Relaxed structures from a DFT study of these cases:
- an As dangling bond (backed by one Al, one Ga and one In) with added Cl near the interface of Al2O3 on As-terminated In0.5Ga0.5As(001)
- an As dangling bond (backed by one Al, one Ga and one In) near the interface of Al2O3 on As-terminated In0.5Ga0.5As(001)

They can include metastable forms and reference structures, such as a clean host or a free molecule. Learned potentials proposed many of the starting structures, and made any amorphous part.

A periodic cell (Al58As56ClGa24H3In24O81, charge -2), relaxed in r2SCAN:
247
Lattice="11.849 0 0 0 11.7451 0 -0.5169 -0.4714 31.2563" pbc="T T T"
As 0.932 0.604 0.276
As 7.996 2 0.324
As 8.159 7.738 0.279
As 4.624 10.729 0.263
As 10.7 4.806 0.433
As 0.752 6.429 0.484
As 9.67 9.675 0.649
In 0.04 2.714 1.542
In 5.846 8.811 1.532
In 5.655 3.028 1.551
Ga 2.839 11.665 1.602
Ga 2.797 5.456 1.682
Ga 8.562 -0.006 1.757
In 11.781 8.563 1.841
Ga 9.062 5.944 1.868
As 7.429 4.389 3.037
As 4.199 7.192 2.976
As 4.213 1.413 3.12
As 10.165 1.363 3.105
As 1.587 10.102 3.152
As 1.488 4.107 3.29
As 7.356 10.154 3.263
As 10.216 7.299 3.514
Ga 8.751 2.827 4.527
In 5.798 5.799 4.54
Ga 2.891 8.601 4.59
In 11.755 11.591 4.552
In 5.736 11.664 4.635
Ga 2.925 2.779 4.709
In -0.053 5.638 4.738
Ga 8.759 8.781 4.784
As 1.499 1.287 6.106
As 7.396 1.377 6.071
As 10.078 4.234 6.126
As 4.266 4.311 6.118
As 1.529 7.191 6.135
As 7.353 7.236 6.126
As 4.188 10.126 6.105
As 10.182 10.218 6.172
In -0.121 2.764 7.547
Ga 8.768 -0.068 7.559
In 5.824 2.819 7.589
Ga 2.87 5.732 7.579
Ga 8.726 5.752 7.562
In -0.098 8.665 7.588
In 5.784 8.701 7.61
Ga 2.828 11.575 7.587
As 4.205 1.327 9.048
As 1.468 4.268 9.019
As 10.1 7.213 9.047
As 7.409 10.193 9.04
As 10.123 1.347 9.062
As 7.384 4.305 9.084
As 4.193 7.198 9.066
As 1.475 10.133 9.093
In -0.141 -0.131 10.531
In 5.816 -0.114 10.544
Ga 2.826 2.807 10.49
Ga 8.771 2.829 10.499
In -0.172 5.697 10.492
Ga 2.826 8.631 10.53
Ga 8.746 8.714 10.517
In 5.752 5.742 10.563
As 1.43 1.398 11.973
As 7.409 1.415 11.997
As 4.162 4.241 12.035
As 10.122 4.223 12.023
As 1.404 7.163 11.968
As 7.357 7.24 11.988
As 4.237 10.081 11.957
As 10.115 10.17 12.023
Ga 2.837 -0.144 13.277
Ga 8.7 5.715 13.385
Ga 8.792 -0.014 13.461
In 5.83 2.843 13.538
Ga 2.702 5.67 13.455
In -0.158 8.639 13.47
In -0.138 2.799 13.585
In 5.797 8.667 13.561
As 4.173 1.253 14.777
As 1.449 10.249 14.763
As 4.036 7.143 14.877
As 10 7.143 14.863
As 7.447 10.288 14.885
As 7.35 4.431 15.037
As 10.136 1.359 15.132
As 1.411 4.256 15.127
Ga 2.878 8.877 16.226
Ga 8.804 8.782 16.306
In 5.654 -0.191 16.371
Ga 2.813 2.529 16.398
Ga 8.703 2.943 16.482
In 5.529 5.754 16.526
In 11.543 5.784 16.487
In -0.078 -0.238 16.559
As 0.783 7.986 17.474
As 6.604 7.981 17.514
As 2.114 0.562 17.733
As 4.569 3.593 17.709
H 8.424 0.36 17.787
As 7.311 1.394 17.803
As 4.673 9.603 17.835
As 10.667 9.473 17.902
As 9.986 4.53 18.265
H 1.119 7.714 18.927
Al 3.015 3.967 19.417
O 9.621 -0.237 19.761
O 1.403 4.676 19.761
O 6.87 5.913 19.848
O -0.017 1.972 19.944
Al -0.166 3.759 19.88
Al 6.905 7.858 19.924
Al 1.563 1.059 20.025
Al 8.625 5.724 20.006
O 6.936 9.633 20.209
Al 7.43 1.763 20.254
O 4.534 0.34 20.374
O 2.761 2.453 20.431
O 8.769 7.502 20.413
Al 10.401 1.066 20.524
Al 8.344 10.679 20.534
O 9.112 2.339 20.555
O 3.807 5.176 20.559
Al 5.651 10.837 20.716
Al 4.424 1.946 20.843
O 6.029 2.773 20.761
Al 5.456 5.762 20.892
O 7.148 0.173 20.999
Al 2.119 5.851 21.044
O 5.429 7.534 21.091
O 1.138 -0.098 21.262
O 2.617 7.533 21.402
O 11.135 3.87 21.604
O 8.726 4.968 21.635
O 0.364 6.41 21.595
Al 9.847 8.255 21.679
O -0.305 8.92 21.824
O 9.131 9.882 21.898
Al 4.116 8.331 22.04
Al 9.314 3.326 22.053
O 4.736 10.037 22.067
O 10.521 0.764 22.301
O 6.207 5.132 22.415
Al 1.072 7.883 22.382
Al 0.651 10.432 22.373
O 4.301 2.724 22.523
Al 6.116 3.335 22.504
O 1.967 4.826 22.539
Al 0.151 5.017 22.637
O 7.758 2.576 22.674
Al 2.718 3.356 23.041
Al 7.897 5.902 22.958
O 9.294 7.167 23.001
O 1.942 9.423 23.027
Al 9.72 10.857 23.256
Al 11.416 1.861 23.386
O 1.233 2.502 23.407
Al 4.762 10.989 23.636
O 5.841 0.784 23.734
O 10.083 3.004 23.705
O 4.071 7.702 23.726
O 11.404 10.712 23.832
O 8.453 0.06 24.022
Al 7.421 1.503 24.055
O 1.167 7.363 24.089
O 3.514 0.514 24.191
O 7.077 7.107 24.165
O 6.077 3.139 24.343
O 11.39 5.19 24.313
O 8.269 4.855 24.433
O 6.124 10.069 24.409
O 9.041 9.47 24.523
Al 4.605 1.935 24.555
Al 8.785 7.747 24.62
Al 2.546 8.581 24.611
O 3.249 3.341 24.771
Al 5.389 7.164 24.763
Al 9.93 4.29 24.943
O 3.751 9.951 24.886
O -0.037 1.335 25.031
Al 7.71 10.484 24.998
Al 6.659 4.57 25.195
Al 1.467 2.355 25.321
O 5.13 5.474 25.309
Al 0.741 6.134 25.296
Al -0.152 -0.348 25.447
Al 3.018 -0.328 25.755
O 7.812 1.621 25.875
O 2.37 5.849 25.857
Al 3.611 4.686 26.02
O 9.522 6.989 25.962
Al 5.331 9.834 26.042
O 1.346 10.714 25.999
O 2.443 1.273 26.329
O 0.874 3.629 26.307
O 5.383 8.069 26.269
O 4.909 1.968 26.354
O 2.223 8.415 26.378
O 10.243 0.001 26.471
O 9.807 3.422 26.471
Al 9.458 1.631 26.647
O 7.128 10.221 26.62
O 6.789 4.032 26.834
Al 6.508 2.271 26.911
O 0.235 6.699 26.88
O 4.452 11.112 26.907
Al 10.551 7.551 27.256
O 11.146 9.229 27.276
Al 2.095 6.909 27.464
Al 1.195 9.59 27.495
Al 3.419 1.986 27.638
O 3.378 3.795 27.583
O 3.867 6.315 27.881
Al 1.126 3.648 28.03
Al 5.174 7.503 27.967
Al 10.527 10.765 27.984
Al 9.681 3.672 28.348
Al 7.651 9.976 28.296
O 9.286 1.913 28.397
Al 6.737 4.805 28.431
O 6.599 6.548 28.418
O 8.423 8.442 28.38
O 0.313 11.127 28.415
O 1.742 2.04 28.627
O 6.78 2.014 28.594
O 11.342 4.079 28.72
O 1.63 5.357 28.686
O 1.752 8.321 28.745
O 4.673 9.051 28.659
Al 4.666 11.117 28.743
O 8.988 11.094 28.749
O 8.455 4.878 28.81
O 10.322 6.736 28.841
O 2.75 10.838 28.883
O 4.35 1.237 28.979
O 6.502 11.123 29.023
Al 8.427 6.835 29.109
Al 3.61 4.936 29.164
Al 1.47 0.38 29.342
Al 7.888 0.748 29.29
O 5.383 4.124 29.303
Al -0.103 5.727 29.351
Al 3.111 9.105 29.63
Al 5.466 2.361 29.839
H 9.565 9.413 30.474
Cl 3.761 6.81 30.632
As 3.091 3.371 31.248

A periodic cell (Al58As56ClGa24H3In24O81, charge -1, net moment 1 μB), relaxed in r2SCAN:
247
Lattice="11.849 0 0 0 11.7451 0 -0.5169 -0.4714 31.2563" pbc="T T T"
As 3.619 3.673 0.137
As 8.16 7.711 0.232
As 4.555 10.67 0.17
As 7.928 1.962 0.283
As 2.02 1.756 0.371
As 10.648 4.795 0.399
As 0.743 6.389 0.444
As 9.664 9.666 0.6
In 5.88 8.77 1.449
In 5.766 2.935 1.667
In 11.788 2.856 1.722
Ga 8.556 11.708 1.684
Ga 3.085 0.024 1.764
Ga 2.708 5.455 1.755
Ga 9.059 5.961 1.847
In 11.806 8.571 1.757
As 4.207 7.19 2.924
As 1.59 10.198 3.044
As 10.159 1.302 3.083
As 7.456 4.434 3.059
As 7.353 10.141 3.216
As 4.385 1.407 3.319
As 1.478 4.148 3.416
As 10.254 7.327 3.468
Ga 8.803 2.86 4.53
Ga 2.925 8.672 4.52
In 5.803 5.836 4.556
In -0.057 11.611 4.574
Ga 8.778 8.784 4.75
Ga 2.951 2.787 4.787
In -0.058 5.727 4.825
In 5.874 11.605 4.78
As 1.519 1.292 6.142
As 7.487 1.412 6.115
As 4.297 4.343 6.141
As 1.576 7.283 6.123
As 7.381 7.259 6.122
As 4.203 10.121 6.127
As 10.101 4.256 6.153
As 10.196 10.227 6.154
Ga 8.828 -0.052 7.598
In -0.091 2.795 7.581
In 5.864 2.84 7.613
Ga 2.894 5.785 7.586
Ga 8.744 5.776 7.587
In -0.078 8.703 7.608
In 5.815 8.707 7.636
Ga 2.864 11.588 7.624
As 1.5 4.31 9.024
As 7.44 10.215 9.049
As 4.238 1.352 9.062
As 10.169 1.367 9.094
As 7.41 4.33 9.108
As 4.222 7.217 9.089
As 10.123 7.24 9.055
As 1.499 10.157 9.118
Ga 2.859 2.844 10.504
Ga 8.797 2.848 10.524
In -0.151 5.725 10.507
Ga 8.777 8.741 10.538
In -0.106 -0.109 10.574
In 5.848 -0.095 10.561
In 5.774 5.757 10.595
Ga 2.849 8.65 10.554
As 1.466 1.431 11.988
As 7.434 1.433 12.016
As 10.147 4.247 12.038
As 1.426 7.186 11.987
As 7.382 7.265 12.001
As 4.263 10.102 11.972
As 10.141 10.191 12.049
As 4.183 4.264 12.064
Ga 2.862 -0.122 13.292
Ga 8.719 5.739 13.401
Ga 8.821 0.008 13.482
Ga 2.722 5.697 13.48
In -0.131 8.661 13.497
In -0.114 2.82 13.6
In 5.853 2.86 13.557
In 5.818 8.681 13.58
As 4.192 1.272 14.793
As 1.479 10.273 14.787
As 4.055 7.164 14.905
As 10.024 7.161 14.88
As 7.471 10.302 14.895
As 7.367 4.453 15.047
As 10.162 1.379 15.146
As 1.432 4.277 15.145
Ga 8.83 8.802 16.321
Ga 2.896 8.895 16.259
In 5.673 -0.18 16.372
Ga 2.826 2.545 16.411
Ga 8.731 2.969 16.478
In 5.546 5.761 16.547
In 11.562 5.8 16.506
In -0.055 -0.217 16.578
As 0.804 8 17.494
As 6.625 7.99 17.52
As 4.58 3.591 17.738
H 8.438 0.379 17.769
As 2.137 0.587 17.76
As 7.328 1.414 17.776
As 10.692 9.49 17.922
As 4.708 9.624 17.864
As 9.992 4.537 18.269
H 1.142 7.73 18.947
Al 3.007 3.962 19.428
O 9.595 -0.249 19.741
O 1.396 4.67 19.761
Al -0.173 3.747 19.875
O 6.872 5.895 19.85
Al 6.908 7.841 19.924
O -0.024 1.959 19.954
Al 8.628 5.713 20.012
Al 1.565 1.06 20.052
Al 7.423 1.756 20.214
O 6.929 9.61 20.215
O 4.503 0.346 20.356
O 8.767 7.489 20.417
Al 10.386 1.046 20.504
O 2.745 2.476 20.513
Al 8.321 10.671 20.525
O 9.103 2.323 20.552
O 3.802 5.165 20.577
Al 5.614 10.818 20.646
O 6.043 2.782 20.749
Al 4.44 1.953 20.819
Al 5.458 5.746 20.893
O 7.114 0.168 20.952
Al 2.107 5.842 21.045
O 5.427 7.516 21.087
O 1.141 -0.1 21.283
O 2.605 7.523 21.403
O 11.124 3.861 21.598
O 8.727 4.964 21.648
O 0.351 6.401 21.597
Al 9.839 8.252 21.672
O -0.314 8.916 21.815
O 9.119 9.877 21.886
Al 9.309 3.316 22.038
Al 4.113 8.316 22.014
O 4.708 10.026 22.025
O 10.506 0.715 22.281
O 6.213 5.132 22.427
Al 1.054 7.875 22.372
Al 0.64 10.421 22.373
O 4.329 2.696 22.52
Al 6.125 3.336 22.496
O 1.952 4.81 22.535
Al 0.138 5.004 22.632
O 7.757 2.581 22.68
Al 2.7 3.302 22.932
Al 7.907 5.901 22.974
O 9.298 7.168 23.008
O 1.93 9.41 23.026
Al 9.711 10.856 23.238
Al 11.41 1.818 23.348
O 1.218 2.466 23.347
Al 4.736 10.978 23.584
O 5.828 0.762 23.705
O 10.083 2.965 23.685
O 4.075 7.697 23.715
O 11.391 10.681 23.839
O 8.434 0.058 23.998
Al 7.403 1.494 24.037
O 1.147 7.361 24.089
O 3.488 0.486 24.16
O 7.094 7.107 24.191
O 6.07 3.122 24.347
O 11.355 5.185 24.307
O 6.088 10.049 24.375
Al 4.586 1.91 24.493
O 8.274 4.852 24.464
O 9.024 9.49 24.506
Al 8.807 7.767 24.624
Al 2.557 8.547 24.572
O 3.219 3.301 24.701
Al 5.4 7.164 24.754
Al 9.93 4.231 24.923
O 3.723 9.946 24.87
O -0.028 1.297 24.988
Al 7.675 10.482 24.954
Al 6.649 4.553 25.2
Al 1.466 2.335 25.25
O 5.119 5.468 25.271
Al 0.68 6.148 25.293
Al -0.177 -0.367 25.446
Al 2.981 -0.349 25.737
O 2.319 5.802 25.83
O 7.789 1.603 25.857
Al 3.59 4.654 25.902
O 9.599 7.13 25.987
Al 5.293 9.828 26.002
O 1.296 10.707 26.088
O 0.839 3.6 26.237
O 2.415 1.251 26.286
O 4.89 1.867 26.302
O 5.363 8.071 26.272
O 2.275 8.369 26.353
O 10.242 -0.004 26.481
O 9.788 3.39 26.462
Al 9.419 1.606 26.645
O 7.084 10.224 26.583
O 6.726 4.004 26.85
Al 6.47 2.237 26.874
O 0.23 6.737 26.905
O 4.361 11.016 26.96
Al 10.557 7.67 27.345
Al 2.1 6.836 27.416
O 3.48 3.772 27.469
O 11.284 9.351 27.54
Al 1.333 9.476 27.48
Al 3.426 1.96 27.562
O 3.849 6.303 27.834
Al 1.027 3.609 27.953
Al 5.128 7.498 27.958
Al 10.531 10.913 28.093
Al 7.664 9.931 28.229
Al 9.621 3.659 28.33
O 8.464 8.4 28.3
O 9.162 1.923 28.381
O 6.544 6.531 28.425
O 1.785 2.107 28.543
Al 6.661 4.777 28.454
O 6.656 1.906 28.554
O 1.652 5.235 28.635
O 11.289 4.079 28.678
O 1.751 8.116 28.736
O 4.548 9.007 28.702
O 2.248 10.636 28.736
O 8.911 11.089 28.709
O 8.399 4.87 28.79
Al 4.722 11.016 28.762
O -0.187 0.052 28.938
O 10.318 6.726 28.859
O 4.24 1.101 28.962
Al 3.584 4.89 28.993
O 6.491 11.009 29.028
Al 8.414 6.8 29.07
Al 1.406 0.5 29.286
Al 7.835 0.718 29.254
O 5.3 4.041 29.318
Al -0.088 5.718 29.295
Al 2.954 9.086 29.607
Al 5.383 2.25 29.829
H 9.534 9.421 30.417
Cl 3.806 6.425 30.674

A periodic cell (Al58As56ClGa24H3In24O81), relaxed in HSE06:
247
Lattice="11.849 0 0 0 11.7451 0 -0.5169 -0.4714 31.2563" pbc="T T T"
As 0.972 0.812 0.24
As 7.952 2.093 0.212
As 4.067 4.566 0.188
Cl 5.606 6.23 0.164
As 8.189 7.862 0.264
As 10.684 4.896 0.398
As 0.704 6.547 0.495
As 9.69 9.78 0.65
As 3.463 9.4 0.658
In 11.809 2.816 1.572
In 5.785 8.819 1.6
Ga 2.67 11.515 1.622
Ga 8.566 0.049 1.746
In 5.754 2.919 1.714
Ga 9.028 6.017 1.838
Ga 2.631 5.752 1.931
In 11.74 8.653 1.903
As 4.127 1.319 3.051
As 10.105 1.439 3.119
As 7.4 4.466 3.09
As 4.188 7.248 3.206
As 7.299 10.227 3.226
As 1.421 4.147 3.319
As 1.414 10.181 3.328
As 10.17 7.325 3.516
Ga 8.694 2.877 4.579
In 5.679 -0.064 4.673
Ga 2.86 2.753 4.699
In 5.723 5.752 4.684
Ga 2.796 8.662 4.708
In 11.595 11.658 4.68
In 11.727 5.679 4.797
Ga 8.678 8.78 4.781
As 1.426 1.323 6.145
As 7.333 1.401 6.092
As 4.188 4.239 6.172
As 10.031 4.261 6.172
As 1.446 7.214 6.201
As 7.294 7.254 6.164
As 4.143 10.17 6.163
As 10.056 10.217 6.219
Ga 8.677 -0.055 7.617
In 11.68 2.805 7.612
Ga 2.804 5.727 7.619
Ga 8.678 5.78 7.616
In 11.666 8.69 7.643
Ga 2.771 11.611 7.64
In 5.772 2.802 7.661
In 5.731 8.72 7.661
As 4.155 1.33 9.112
As 10.072 1.358 9.085
As 1.411 4.292 9.082
As 7.33 4.319 9.113
As 4.145 7.199 9.085
As 10.046 7.23 9.103
As 1.412 10.154 9.118
As 7.337 10.208 9.098
Ga 2.782 2.826 10.543
Ga 8.725 2.843 10.534
In 5.758 -0.112 10.617
In 11.656 -0.111 10.566
In 11.628 5.728 10.556
In 5.705 5.756 10.596
Ga 2.773 8.64 10.555
Ga 8.694 8.733 10.573
As 1.384 1.404 12.004
As 7.366 1.425 12.031
As 1.364 7.189 12.016
As 7.302 7.249 12.022
As 4.188 10.07 12.003
As 10.082 4.231 12.059
As 4.129 4.259 12.072
As 10.083 10.183 12.059
Ga 2.794 -0.139 13.311
Ga 8.656 5.73 13.414
Ga 8.761 -0.002 13.494
Ga 2.673 5.691 13.495
In -0.186 8.671 13.521
In -0.168 2.81 13.611
In 5.795 2.856 13.568
In 5.749 8.658 13.611
As 4.139 1.264 14.8
As 1.43 10.264 14.827
As 4.01 7.135 14.948
As 9.973 7.157 14.883
As 7.404 10.288 14.902
As 1.38 4.27 15.15
As 7.314 4.434 15.065
As 10.131 1.357 15.153
Ga 8.782 8.798 16.318
Ga 2.848 8.876 16.292
In 5.62 -0.184 16.378
Ga 2.776 2.545 16.414
Ga 8.701 2.946 16.475
In 11.523 5.804 16.494
In -0.083 -0.215 16.612
In 5.512 5.73 16.582
As 0.739 8 17.5
As 6.576 7.983 17.51
H 8.428 0.333 17.725
As 2.132 0.587 17.782
As 7.321 1.37 17.762
As 4.571 3.514 17.756
As 10.641 9.491 17.92
As 4.685 9.613 17.872
As 9.993 4.508 18.243
H 1.062 7.71 18.951
Al 3.01 3.942 19.442
O 9.59 -0.24 19.74
O 1.41 4.652 19.751
O 6.878 5.894 19.822
Al -0.165 3.737 19.862
Al 6.914 7.838 19.904
O -0.008 1.951 19.963
Al 8.632 5.707 19.972
Al 1.567 1.044 20.079
Al 7.464 1.736 20.19
O 6.939 9.607 20.192
O 4.508 0.344 20.316
O 8.774 7.479 20.392
Al 10.396 1.044 20.5
O 9.131 2.331 20.519
Al 8.323 10.667 20.514
O 3.822 5.155 20.56
Al 5.615 10.809 20.606
O 2.746 2.491 20.663
O 6.094 2.784 20.706
Al 4.5 1.952 20.765
O 7.113 0.159 20.936
Al 5.475 5.739 20.872
Al 2.133 5.829 21.042
O 5.451 7.504 21.084
O 1.123 -0.135 21.272
O 2.634 7.509 21.402
O 11.146 3.858 21.585
O 8.741 4.951 21.597
O 0.394 6.374 21.596
Al 9.833 8.24 21.656
O -0.315 8.873 21.839
O 9.13 9.869 21.872
Al 9.336 3.317 22.012
Al 4.14 8.308 22.006
O 4.731 10.024 22.007
O 10.495 0.73 22.276
O 6.242 5.116 22.398
Al 1.079 7.841 22.379
Al 0.639 10.386 22.36
O 4.418 2.641 22.497
Al 6.18 3.316 22.458
O 1.992 4.75 22.496
O 7.795 2.539 22.64
Al 0.194 4.973 22.625
Al 2.712 3.18 22.72
Al 7.922 5.881 22.916
O 9.261 7.16 22.978
O 1.924 9.385 23.021
Al 9.73 10.838 23.219
Al 11.414 1.834 23.323
O 1.239 2.412 23.288
Al 4.792 10.961 23.571
O 5.892 0.731 23.747
O 10.106 2.99 23.666
O 4.099 7.706 23.711
O 11.403 10.711 23.814
O 8.464 0.006 24.008
Al 7.471 1.468 24.009
O 3.539 0.494 24.107
O 1.23 7.288 24.077
O 7.081 7.022 24.242
O 6.12 3.139 24.308
O 11.444 5.16 24.308
Al 4.634 1.924 24.424
O 8.318 4.838 24.374
O 6.123 9.987 24.362
O 9.039 9.421 24.515
O 3.218 3.275 24.596
Al 8.8 7.699 24.62
Al 2.574 8.552 24.551
Al 5.381 7.162 24.782
O 3.76 9.948 24.839
Al 9.961 4.278 24.892
Al 7.702 10.43 24.948
O -0.02 1.376 24.99
Al 6.677 4.625 25.093
Al 1.53 2.37 25.19
O 5.1 5.456 25.252
Al 0.808 6.081 25.311
Al -0.126 -0.303 25.39
Al 3.021 -0.319 25.66
O 7.9 1.653 25.796
Al 3.583 4.592 25.783
O 2.464 5.881 25.924
O 9.583 6.958 25.944
O 1.354 10.722 25.938
Al 5.313 9.82 25.982
O 4.939 1.959 26.247
O 0.974 3.656 26.219
O 2.46 1.279 26.261
O 5.32 8.064 26.314
O 2.227 8.416 26.308
O 9.858 3.438 26.439
O 10.332 0.033 26.478
Al 9.522 1.652 26.597
O 7.103 10.225 26.583
Al 6.554 2.326 26.739
O 6.827 4.088 26.74
O 0.297 6.693 26.899
O 4.414 11.083 26.865
Al 10.582 7.531 27.243
O 11.15 9.23 27.261
Al 1.14 9.53 27.34
O 3.476 3.824 27.416
Al 3.498 2.007 27.515
Al 2.143 6.96 27.461
Al 1.109 3.632 27.954
Al 10.63 10.803 27.978
Al 5.2 7.585 28.051
O 3.83 6.486 28.223
Al 7.695 9.987 28.242
Al 9.689 3.692 28.292
Al 6.752 4.829 28.345
O 8.431 8.441 28.346
O 9.375 1.917 28.363
O 6.897 1.978 28.395
O 6.594 6.564 28.433
O 0.462 11.099 28.387
O 1.853 2.102 28.594
Al 4.751 11.183 28.629
O 11.355 4.074 28.669
O 1.682 5.259 28.696
O 1.785 8.42 28.653
O 9.047 11.095 28.694
O 8.457 4.885 28.769
O 10.347 6.725 28.828
O 4.698 9.124 28.781
O 4.449 1.298 28.878
Al 3.611 4.847 28.934
O 6.547 11.133 29.002
O 5.394 4.027 29.135
Al 8.45 6.851 29.109
Al 7.997 0.778 29.185
O 2.975 11.011 29.17
Al 1.56 0.439 29.336
Al -0.09 5.696 29.35
Al 3.059 9.255 29.586
Al 5.669 2.31 29.662
H 9.606 9.55 30.487

A periodic cell (Al58As56ClGa24H3In24O81, charge -1, net moment 1 μB), relaxed in HSE06:
247
Lattice="11.849 0 0 0 11.7451 0 -0.5169 -0.4714 31.2563" pbc="T T T"
As 0.896 0.625 0.278
As 7.975 2.006 0.307
As 8.191 7.725 0.295
As 10.693 4.798 0.411
As 0.735 6.423 0.472
As 4.226 10.247 0.616
As 9.667 9.672 0.666
In 5.633 3.075 1.546
In 0.01 2.727 1.557
Ga 2.78 5.431 1.653
In 5.978 8.627 1.685
Ga 2.685 -0.001 1.776
Ga 8.564 -0.003 1.757
In 11.766 8.544 1.844
Ga 9.073 5.914 1.88
As 7.415 4.382 3.046
As 4.174 7.131 3.015
As 4.225 1.428 3.131
As 10.148 1.364 3.114
As 1.503 10.083 3.228
As 1.471 4.109 3.285
As 7.366 10.174 3.287
As 10.213 7.285 3.52
Ga 8.732 2.818 4.546
In 5.786 5.757 4.589
Ga 2.88 8.591 4.624
In 11.689 11.593 4.613
Ga 2.896 2.776 4.722
In 5.713 11.652 4.663
In -0.064 5.629 4.754
Ga 8.754 8.761 4.806
As 1.473 1.283 6.117
As 7.374 1.368 6.084
As 10.069 4.225 6.135
As 4.246 4.283 6.144
As 7.334 7.225 6.137
As 4.177 10.116 6.122
As 1.509 7.179 6.151
As 10.152 10.198 6.211
Ga 8.739 -0.077 7.59
In 5.81 2.803 7.617
In 11.713 2.763 7.57
Ga 2.855 5.723 7.602
Ga 8.716 5.744 7.579
In -0.108 8.654 7.616
In 5.773 8.691 7.631
Ga 2.809 11.572 7.606
As 1.448 4.264 9.037
As 4.193 1.316 9.066
As 10.112 1.341 9.072
As 7.368 4.3 9.093
As 4.184 7.191 9.077
As 10.09 7.204 9.062
As 1.458 10.13 9.107
As 7.383 10.186 9.062
In -0.155 -0.133 10.547
Ga 2.814 2.805 10.508
Ga 8.758 2.825 10.513
In 11.665 5.697 10.514
Ga 2.815 8.627 10.546
Ga 8.734 8.709 10.536
In 5.799 -0.121 10.569
In 5.742 5.737 10.577
As 1.413 1.396 11.982
As 7.393 1.411 12.007
As 4.157 4.24 12.046
As 10.114 4.219 12.032
As 1.391 7.164 11.982
As 7.339 7.237 11.998
As 4.228 10.073 11.973
As 10.108 10.167 12.034
Ga 2.827 -0.145 13.287
Ga 8.688 5.713 13.393
Ga 8.783 -0.015 13.472
In 5.822 2.842 13.549
Ga 2.696 5.672 13.47
In -0.165 8.642 13.484
In -0.146 2.801 13.594
In 5.785 8.661 13.577
As 4.165 1.256 14.784
As 1.44 10.25 14.774
As 4.029 7.146 14.897
As 9.994 7.144 14.865
As 7.428 10.286 14.89
As 7.335 4.432 15.043
As 10.134 1.359 15.135
As 1.398 4.26 15.133
Ga 2.866 8.884 16.246
Ga 8.796 8.783 16.302
In 5.642 -0.186 16.371
Ga 2.801 2.534 16.403
Ga 8.703 2.947 16.482
In 5.519 5.749 16.535
In 11.537 5.794 16.488
In -0.078 -0.229 16.56
As 0.76 7.998 17.47
As 6.587 7.984 17.505
As 2.122 0.553 17.732
As 4.579 3.574 17.711
H 8.425 0.356 17.768
As 7.312 1.388 17.788
As 4.682 9.609 17.84
As 10.659 9.485 17.888
As 9.995 4.525 18.259
H 1.09 7.72 18.922
Al 3.021 3.955 19.419
O 9.612 -0.23 19.752
O 1.414 4.667 19.758
O 6.879 5.912 19.84
O -0.015 1.968 19.938
Al -0.157 3.752 19.878
Al 6.909 7.853 19.911
Al 1.563 1.051 20.024
Al 8.633 5.725 19.997
Al 7.437 1.753 20.233
O 6.941 9.627 20.198
O 4.531 0.335 20.366
O 8.772 7.501 20.403
Al 10.4 1.067 20.513
O 9.113 2.341 20.545
O 2.765 2.45 20.458
Al 8.34 10.68 20.52
O 3.818 5.17 20.554
O 6.043 2.766 20.75
Al 5.647 10.827 20.681
Al 4.44 1.941 20.825
Al 5.466 5.756 20.88
O 7.139 0.167 20.977
Al 2.132 5.842 21.038
O 5.437 7.525 21.084
O 1.119 -0.104 21.254
O 2.625 7.527 21.391
O 11.15 3.857 21.606
O 8.739 4.968 21.626
O 0.381 6.393 21.586
Al 9.833 8.26 21.671
O -0.315 8.903 21.815
O 9.13 9.891 21.888
Al 9.32 3.325 22.04
Al 4.126 8.325 22.019
O 4.741 10.032 22.048
O 10.514 0.768 22.291
O 6.221 5.126 22.404
Al 1.073 7.873 22.356
Al 0.633 10.42 22.352
O 4.328 2.707 22.518
Al 6.134 3.329 22.488
O 1.987 4.819 22.531
Al 0.175 5.005 22.633
O 7.769 2.571 22.668
Al 7.903 5.896 22.944
Al 2.732 3.336 22.994
O 9.268 7.177 22.991
O 1.929 9.418 23.002
Al 9.715 10.867 23.241
Al 11.426 1.874 23.348
O 1.243 2.508 23.381
Al 4.771 10.99 23.607
O 5.861 0.777 23.748
O 10.09 3.007 23.693
O 4.075 7.71 23.714
O 11.392 10.709 23.819
O 8.46 0.061 24.033
Al 7.437 1.51 24.053
O 1.179 7.354 24.062
O 3.528 0.516 24.159
O 7.067 7.08 24.185
O 6.092 3.144 24.332
O 11.405 5.189 24.31
O 8.283 4.858 24.418
O 6.12 10.056 24.393
Al 4.62 1.936 24.526
O 9.022 9.468 24.515
Al 8.769 7.746 24.612
Al 2.549 8.577 24.562
O 3.251 3.33 24.74
Al 5.377 7.167 24.766
Al 9.939 4.289 24.923
O 3.744 9.956 24.856
O -0.019 1.345 24.989
Al 7.699 10.485 24.982
Al 6.658 4.597 25.158
Al 1.483 2.361 25.29
O 5.112 5.475 25.289
Al 0.743 6.154 25.284
Al -0.146 -0.325 25.413
Al 3.007 -0.321 25.702
O 7.843 1.644 25.867
O 2.366 5.846 25.858
Al 3.599 4.67 25.974
O 9.516 7.01 25.957
Al 5.319 9.833 26.007
O 1.34 10.713 25.972
O 2.455 1.273 26.304
O 4.925 1.973 26.329
O 0.902 3.612 26.306
O 5.365 8.081 26.276
O 2.204 8.402 26.323
O 10.313 0.047 26.503
O 9.826 3.441 26.465
Al 9.483 1.657 26.644
O 7.11 10.246 26.61
O 6.793 4.067 26.802
Al 6.526 2.307 26.872
O 0.237 6.73 26.871
O 4.416 11.097 26.876
Al 10.539 7.562 27.245
O 11.129 9.246 27.27
Al 2.121 6.904 27.44
Al 1.136 9.52 27.392
Al 3.438 2.007 27.602
O 3.395 3.815 27.56
O 3.874 6.35 27.885
Al 1.153 3.65 28.022
Al 5.183 7.531 27.986
Al 10.598 10.808 28.006
Al 9.7 3.698 28.337
Al 7.673 10.006 28.277
O 9.325 1.936 28.397
Al 6.752 4.829 28.399
O 6.61 6.571 28.416
O 8.423 8.467 28.39
O 0.43 11.072 28.428
O 1.784 2.037 28.623
O 6.831 2.043 28.551
Al 4.721 11.186 28.647
O 11.364 4.09 28.709
O 1.641 5.375 28.669
O 1.798 8.379 28.69
O 4.71 9.086 28.708
O 9.021 11.118 28.731
O 8.465 4.901 28.786
O 10.324 6.75 28.829
O 4.416 1.281 28.922
O 6.515 11.144 29.023
Al 3.636 4.949 29.144
Al 8.427 6.852 29.089
O 2.942 10.935 29.143
Al 7.944 0.796 29.267
O 5.411 4.14 29.282
Al -0.091 5.74 29.323
Al 1.539 0.389 29.384
Al 3.13 9.144 29.598
Al 5.522 2.386 29.795
H 9.531 9.415 30.483
Cl 3.816 6.761 30.63
As 3.097 3.357 31.216
